Relaxed structures: I-42d CuBS2(110) on C2/c Y2SiO5(20-1)

4 cells of CuBS2(110) on 2 of Y2SiO5(20-1), with [1-10] along [010]; the film is strained by −0.8% and −4.7% in the plane and +1.5% along its normal. The learned potential PET-MAD placed the film on the substrate, for up to three pairs of terminations. DFT then relaxed up to 6 Å on each side of the interface, with the rest of the substrate held and the rest of the film rigid, and the same atoms of each slab alone.

The interface (44 B, 44 Cu, 120 O, 88 S, 24 Si and 48 Y atoms), relaxed in r2SCAN+rVV10:
368
Lattice="6.704 0 0 0 17.875 0 0 0 56" pbc="T T F"
O 3.131 0.918 7.601
O 6.483 9.856 7.601
O 0.349 5.807 8.153
O 3.701 14.744 8.153
Y 4.958 5.235 8.54
Y 1.606 14.172 8.54
O 3.585 3.387 8.635
O 4.934 7.508 8.558
O 0.233 12.325 8.635
O 1.582 16.445 8.558
Y 0.362 7.988 8.729
Y 3.714 16.925 8.729
Si 2.755 1.951 8.753
Si 6.107 10.889 8.753
O 2.525 8.719 8.977
O 5.877 17.656 8.977
O 1.224 2.347 9.226
O 4.576 11.284 9.226
Si 3.66 7.705 9.549
Si 0.308 16.643 9.549
Y 5.622 1.935 9.62
O 3.182 6.132 9.572
Y 2.27 10.873 9.62
O 6.534 15.07 9.572
Y 1.448 4.76 9.708
Y 4.8 13.697 9.708
O 3.427 1.187 10.084
O 5.942 4.146 10.089
O 0.075 10.125 10.084
O 2.59 13.084 10.089
O 0.807 6.858 10.706
O 4.159 15.795 10.706
O 4.192 8.215 10.992
O 0.84 17.152 10.992
O 6.092 1.834 11.654
O 2.74 10.772 11.654
Y 1.714 1.258 11.799
Y 5.066 10.195 11.799
O 1.453 3.858 11.979
O 4.805 12.796 11.979
Y 5.89 4.036 12.325
Si 0.591 7.222 12.259
Y 2.538 12.974 12.325
Si 3.943 16.159 12.259
O 3.839 4.965 12.426
O 0.487 13.903 12.426
O 6.633 8.68 12.535
O 3.281 17.618 12.535
O 3.361 2.421 12.882
O 6.266 6.15 12.912
O 0.009 11.358 12.882
O 2.914 15.087 12.912
Si 2.741 3.924 13.015
Y 4.201 7.116 13
Si 6.093 12.862 13.015
Y 0.849 16.053 13
O 1.938 7.293 13.21
O 5.29 16.231 13.21
Y 5.062 0.92 13.402
Y 1.71 9.857 13.402
O 0.649 0.375 13.611
O 4.001 9.313 13.611
O 5.722 2.968 14.275
O 2.37 11.906 14.275
O 2.37 4.363 14.523
O 5.722 13.301 14.523
O 4.001 6.956 15.188
O 0.649 15.894 15.188
Y 1.71 6.412 15.396
Y 5.062 15.349 15.396
O 5.29 0.038 15.588
O 1.938 8.976 15.588
Y 0.849 0.216 15.798
Si 6.093 3.407 15.783
Y 4.201 9.153 15.798
Si 2.741 12.345 15.783
O 2.914 1.182 15.886
O 0.009 4.911 15.916
O 6.266 10.119 15.886
O 3.361 13.848 15.916
O 6.695 7.564 16.421
O 3.344 16.502 16.421
O 0.438 2.356 16.451
Y 2.503 3.322 16.54
O 3.79 11.293 16.451
Y 5.855 12.259 16.54
Si 3.963 0.131 16.555
Si 0.611 9.068 16.555
O 4.766 3.5 16.75
O 1.414 12.437 16.75
Y 4.994 6.064 16.942
Y 1.642 15.001 16.942
O 2.703 5.519 17.15
O 6.055 14.457 17.15
O 4.334 8.112 17.815
O 0.982 17.049 17.815
O 4.334 0.57 18.062
O 0.982 9.507 18.062
O 2.703 3.162 18.727
O 6.055 12.1 18.727
Y 4.994 2.618 18.935
Y 1.642 11.555 18.935
O 4.766 5.182 19.127
O 1.414 14.119 19.127
Y 2.503 5.36 19.337
Si 3.963 8.551 19.322
Y 5.855 14.297 19.337
Si 0.611 17.488 19.322
O 0.438 6.325 19.425
O 3.79 15.263 19.425
O 6.695 1.117 19.456
O 3.344 10.054 19.456
O 0.009 3.771 19.96
O 2.914 7.5 19.991
O 3.361 12.708 19.96
O 6.266 16.437 19.991
Si 6.093 5.274 20.094
Y 0.849 8.466 20.079
Si 2.741 14.212 20.094
Y 4.201 17.403 20.079
O 5.29 8.643 20.289
O 1.938 17.581 20.289
Y 1.71 2.27 20.481
Y 5.062 11.207 20.481
O 4.001 1.725 20.689
O 0.649 10.663 20.689
O 2.37 4.318 21.354
O 5.722 13.255 21.354
O 5.722 5.713 21.602
O 2.37 14.651 21.602
O 0.649 8.306 22.266
O 4.001 17.244 22.266
Y 5.062 7.761 22.474
Y 1.71 16.699 22.474
O 1.938 1.388 22.666
O 5.29 10.326 22.666
Y 4.215 1.579 22.85
Si 2.781 4.763 22.862
O 3.36 6.279 22.927
Y 0.875 10.484 22.853
O 2.936 11.535 22.858
Si 6.089 13.692 22.872
O 6.3 2.529 22.957
O 6.701 15.207 23
O 3.23 8.989 23.263
O 3.88 3.733 23.481
Si 3.92 10.436 23.549
O 0.461 12.644 23.491
O 6.687 17.87 23.53
Y 5.949 4.644 23.583
Y 2.503 13.595 23.581
Si 0.632 1.486 23.651
O 1.506 4.829 23.916
O 4.774 13.796 23.867
Y 1.721 7.441 24.042
Y 4.989 16.367 24.039
O 6.103 6.818 24.213
O 2.699 15.806 24.229
O 4.095 0.503 24.782
O 0.863 9.414 24.832
O 4.157 10.799 25.098
O 0.984 1.947 25.163
O 3.523 7.583 25.685
O 2.608 13.507 25.808
O 6.07 4.509 25.865
Y 4.851 12.833 26.087
Y 1.598 4.019 26.184
Si 3.855 0.966 26.308
Y 5.696 6.73 26.264
Si 0.388 9.879 26.307
Y 2.384 15.663 26.317
O 0.32 16.653 26.305
O 6.536 11.414 26.374
O 4.64 15.504 26.383
O 1.313 6.46 26.483
O 3.213 2.462 26.59
O 5.334 1.212 26.924
Si 2.863 6.737 26.934
O 5.976 8.835 26.855
O 0.024 14.108 26.91
O 3.579 5.245 26.959
O 2.82 17.781 26.982
Y 0.782 0.896 27.118
Y 3.845 9.69 27.08
Si 6.091 15.585 27.105
O 1.7 10.05 27.238
Y 1.621 12.377 27.401
Y 5.075 3.44 27.479
O 3.716 11.85 27.62
O 0.51 2.963 27.865
O 3.422 7.614 28.168
O 6.143 16.106 28.672
S 1.467 14.35 29.517
S 4.878 1.151 29.63
S 1.529 5.525 29.561
S 4.994 10.096 29.632
Cu 0.156 2.27 29.828
B 6.552 15.373 29.803
Cu 3.44 6.686 29.966
S 5.135 14.072 30.131
S 1.865 0.836 30.19
S 5.185 5.279 30.178
S 1.989 9.715 30.227
Cu 0.157 10.87 30.357
Cu 3.254 15.171 30.366
B 0.163 6.107 30.509
B 3.491 1.703 30.579
B 3.6 10.613 30.62
Cu 1.482 4.521 31.547
S 6.668 16.57 31.476
Cu 4.858 0.066 31.572
S 0.053 7.628 31.618
Cu 4.922 8.944 31.551
Cu 1.662 13.406 31.591
S 3.326 3.213 31.666
S 3.461 12.088 31.712
B 4.905 4.258 31.817
B 1.625 8.713 31.831
B 5.002 13.213 31.824
B 1.489 17.658 31.754
S 6.455 3.157 31.974
S 3.166 7.612 32.002
S 3.104 16.601 32
S 6.569 12.166 32.083
S 1.409 0.897 33.358
S 4.821 5.389 33.382
S 1.476 9.841 33.402
S 4.837 14.359 33.391
Cu 6.674 15.563 33.516
Cu 3.242 2.081 33.627
B 6.636 2.069 33.569
B 3.317 6.53 33.584
Cu 6.648 6.582 33.618
B 6.685 11.004 33.606
B 3.314 15.487 33.583
S 1.788 5.391 33.749
S 5.161 9.847 33.747
Cu 3.305 11.019 33.665
S 1.792 14.347 33.746
S 5.114 0.928 33.754
S 0.11 3.163 35.169
S 3.462 7.632 35.169
S 0.11 12.101 35.169
S 3.462 16.57 35.169
B 1.62 4.31 35.366
Cu 4.979 4.355 35.361
Cu 1.627 8.824 35.361
B 4.972 8.778 35.366
B 1.62 13.247 35.366
Cu 4.979 13.293 35.361
B 4.972 17.716 35.366
Cu 1.627 17.762 35.361
S 3.134 3.175 35.566
S 6.486 7.643 35.566
S 3.134 12.112 35.566
S 6.486 16.581 35.566
S 4.809 0.94 36.949
S 1.457 5.409 36.949
S 4.809 9.878 36.949
S 1.457 14.346 36.949
B 3.295 2.075 37.15
B 6.647 6.544 37.15
B 3.295 11.013 37.15
B 6.647 15.482 37.15
Cu 6.652 2.12 37.157
Cu 3.3 6.589 37.157
Cu 6.652 11.058 37.157
Cu 3.3 15.526 37.157
S 1.785 0.929 37.345
S 5.137 5.397 37.345
S 1.785 9.866 37.345
S 5.137 14.335 37.345
S 3.462 3.163 38.74
S 0.11 7.632 38.74
S 3.462 12.101 38.74
S 0.11 16.57 38.74
B 4.972 4.31 38.936
Cu 1.627 4.355 38.931
B 1.62 8.778 38.936
Cu 4.979 8.824 38.931
B 4.972 13.247 38.936
Cu 1.627 13.293 38.931
B 1.62 17.716 38.936
Cu 4.979 17.762 38.931
S 6.486 3.175 39.136
S 3.134 7.643 39.136
S 6.486 12.112 39.136
S 3.134 16.581 39.136
S 1.457 0.94 40.52
S 4.809 5.409 40.52
S 1.457 9.878 40.52
S 4.809 14.346 40.52
Cu 3.3 2.12 40.727
B 6.647 2.075 40.72
B 3.295 6.544 40.72
Cu 6.652 6.589 40.727
B 6.647 11.013 40.72
Cu 3.3 11.058 40.727
B 3.295 15.482 40.72
Cu 6.652 15.526 40.727
S 5.137 0.929 40.916
S 1.785 5.397 40.916
S 5.137 9.866 40.916
S 1.785 14.335 40.916
S 0.11 3.163 42.31
S 3.462 7.632 42.31
S 0.11 12.101 42.31
S 3.462 16.57 42.31
B 1.62 4.31 42.507
Cu 4.979 4.355 42.502
Cu 1.627 8.824 42.502
B 4.972 8.778 42.507
B 1.62 13.247 42.507
Cu 4.979 13.293 42.502
B 4.972 17.716 42.507
Cu 1.627 17.762 42.502
S 3.134 3.175 42.707
S 6.486 7.643 42.707
S 3.134 12.112 42.707
S 6.486 16.581 42.707
S 4.797 0.916 44.134
S 1.445 5.385 44.134
S 4.797 9.853 44.134
S 1.445 14.322 44.134
B 3.28 2.07 44.277
Cu 6.653 2.107 44.258
B 6.632 6.539 44.277
Cu 3.301 6.576 44.258
B 3.28 11.008 44.277
Cu 6.653 11.045 44.258
Cu 3.301 15.514 44.258
B 6.632 15.477 44.277
S 1.787 0.912 44.485
S 5.139 5.381 44.485
S 1.787 9.85 44.485
S 5.139 14.319 44.485
S 3.429 3.196 45.829
S 0.077 7.665 45.829
S 3.429 12.134 45.829
S 0.077 16.602 45.829
B 4.999 4.247 46.07
B 1.647 8.716 46.07
B 4.999 13.184 46.07
B 1.647 17.653 46.07
S 6.56 3.151 46.264
S 3.208 7.62 46.264
S 6.56 12.089 46.264
S 3.208 16.558 46.264
Cu 5.047 0.063 46.419
Cu 1.695 4.531 46.419
Cu 5.047 9 46.419
Cu 1.695 13.469 46.419
B 6.441 1.669 47.408
B 3.089 6.138 47.408
B 6.441 10.607 47.408
B 3.089 15.076 47.408
Cu 3.266 1.837 47.534
Cu 6.618 6.305 47.534
Cu 3.266 10.774 47.534
Cu 6.618 15.243 47.534
S 1.358 0.75 47.702
S 4.71 5.218 47.702
S 1.358 9.687 47.702
S 4.71 14.156 47.702
S 5.105 1.118 48.436
S 1.753 5.587 48.436
S 5.105 10.056 48.436
S 1.753 14.525 48.436

The strained slab of I-42d CuBS2(110) alone (44 B, 44 Cu and 88 S atoms), relaxed in r2SCAN+rVV10:
176
Lattice="6.704 0 0 0 17.875 0 0 0 33.6" pbc="T T F"
S 4.83 1.147 7.269
S 1.477 5.616 7.269
S 4.829 10.085 7.269
S 1.477 14.553 7.269
S 1.879 0.761 8.045
S 5.23 5.229 8.044
S 1.878 9.698 8.044
S 5.229 14.166 8.043
Cu 6.668 1.855 8.18
Cu 3.315 6.324 8.18
Cu 6.667 10.793 8.18
Cu 3.315 15.261 8.179
B 3.506 1.675 8.339
B 0.153 6.143 8.339
B 3.505 10.612 8.339
B 0.152 15.08 8.34
Cu 4.894 0.08 9.278
Cu 1.542 4.549 9.278
Cu 4.894 9.018 9.278
Cu 1.542 13.486 9.278
S 3.369 3.175 9.477
S 0.017 7.644 9.476
S 3.369 12.113 9.477
S 0.017 16.581 9.477
B 4.932 4.266 9.674
B 1.58 8.735 9.675
B 4.932 13.204 9.674
B 1.58 17.672 9.675
S 6.515 3.204 9.9
S 3.163 7.672 9.9
S 6.515 12.141 9.9
S 3.163 16.61 9.899
S 1.466 0.925 11.257
S 4.818 5.393 11.257
S 1.466 9.862 11.257
S 4.818 14.331 11.257
Cu 3.3 2.117 11.478
B 6.671 2.075 11.462
B 3.319 6.544 11.462
Cu 6.652 6.586 11.479
B 6.671 11.013 11.462
Cu 3.3 11.055 11.478
B 3.319 15.482 11.462
Cu 6.652 15.523 11.479
S 5.147 0.924 11.599
S 1.795 5.393 11.6
S 5.147 9.861 11.599
S 1.795 14.33 11.6
S 0.11 3.172 13.037
S 3.462 7.641 13.037
S 0.11 12.11 13.037
S 3.462 16.578 13.037
B 1.62 4.319 13.234
Cu 4.979 4.364 13.228
Cu 1.627 8.833 13.228
B 4.972 8.787 13.234
B 1.62 13.256 13.234
Cu 4.979 13.302 13.228
B 4.972 17.725 13.234
Cu 1.627 17.77 13.228
S 3.134 3.183 13.434
S 6.486 7.652 13.434
S 3.134 12.121 13.434
S 6.486 16.59 13.434
S 4.81 0.949 14.817
S 1.458 5.418 14.817
S 4.81 9.886 14.817
S 1.458 14.355 14.817
B 3.296 2.084 15.018
Cu 6.653 2.129 15.025
Cu 3.301 6.598 15.025
B 6.648 6.553 15.018
B 3.296 11.022 15.018
Cu 6.653 11.066 15.025
Cu 3.301 15.535 15.025
B 6.648 15.49 15.018
S 1.785 0.938 15.213
S 5.137 5.406 15.213
S 1.785 9.875 15.213
S 5.137 14.344 15.213
S 3.462 3.172 16.608
S 0.11 7.641 16.608
S 3.462 12.11 16.608
S 0.11 16.578 16.608
B 4.972 4.319 16.804
Cu 1.627 4.364 16.799
B 1.62 8.787 16.804
Cu 4.979 8.833 16.799
Cu 1.627 13.302 16.799
B 4.972 13.256 16.804
B 1.62 17.725 16.804
Cu 4.979 17.77 16.799
S 6.486 3.183 17.004
S 3.134 7.652 17.004
S 6.486 12.121 17.004
S 3.134 16.59 17.004
S 1.458 0.949 18.388
S 4.81 5.418 18.388
S 1.458 9.886 18.388
S 4.81 14.355 18.388
Cu 3.301 2.129 18.595
B 6.648 2.084 18.588
B 3.296 6.553 18.588
Cu 6.653 6.598 18.595
B 6.648 11.022 18.588
Cu 3.301 11.066 18.595
B 3.296 15.49 18.588
Cu 6.653 15.535 18.595
S 5.137 0.938 18.783
S 1.785 5.406 18.783
S 5.137 9.875 18.783
S 1.785 14.344 18.783
S 0.11 3.172 20.178
S 3.462 7.641 20.178
S 0.11 12.11 20.178
S 3.462 16.578 20.178
B 1.62 4.319 20.375
Cu 4.979 4.364 20.369
Cu 1.627 8.833 20.369
B 4.972 8.787 20.375
B 1.62 13.256 20.375
Cu 4.979 13.302 20.369
B 4.972 17.725 20.375
Cu 1.627 17.77 20.369
S 3.134 3.183 20.575
S 6.486 7.652 20.575
S 3.134 12.121 20.575
S 6.486 16.59 20.575
S 4.798 0.925 22.002
S 1.446 5.393 22.002
S 4.798 9.862 22.002
S 1.446 14.331 22.002
B 3.281 2.079 22.145
Cu 6.654 2.116 22.126
B 6.633 6.548 22.145
Cu 3.302 6.585 22.126
B 3.281 11.017 22.145
Cu 6.654 11.054 22.126
Cu 3.302 15.522 22.126
B 6.633 15.486 22.145
S 1.788 0.921 22.353
S 5.14 5.39 22.353
S 1.788 9.859 22.353
S 5.14 14.328 22.353
S 3.429 3.205 23.697
S 0.077 7.674 23.697
S 3.429 12.143 23.697
S 0.077 16.611 23.697
B 5 4.256 23.938
B 1.648 8.724 23.938
B 5 13.193 23.938
B 1.648 17.662 23.938
S 6.561 3.16 24.132
S 3.209 7.629 24.132
S 6.561 12.098 24.132
S 3.209 16.567 24.132
Cu 5.048 0.071 24.287
Cu 1.696 4.54 24.287
Cu 5.048 9.009 24.287
Cu 1.696 13.478 24.287
B 6.442 1.678 25.276
B 3.09 6.147 25.276
B 6.442 10.616 25.276
B 3.09 15.085 25.276
Cu 3.267 1.846 25.402
Cu 6.619 6.314 25.402
Cu 3.267 10.783 25.402
Cu 6.619 15.252 25.402
S 1.359 0.758 25.57
S 4.711 5.227 25.57
S 1.359 9.696 25.57
S 4.711 14.165 25.57
S 5.106 1.127 26.304
S 1.754 5.596 26.304
S 5.106 10.065 26.304
S 1.754 14.534 26.304
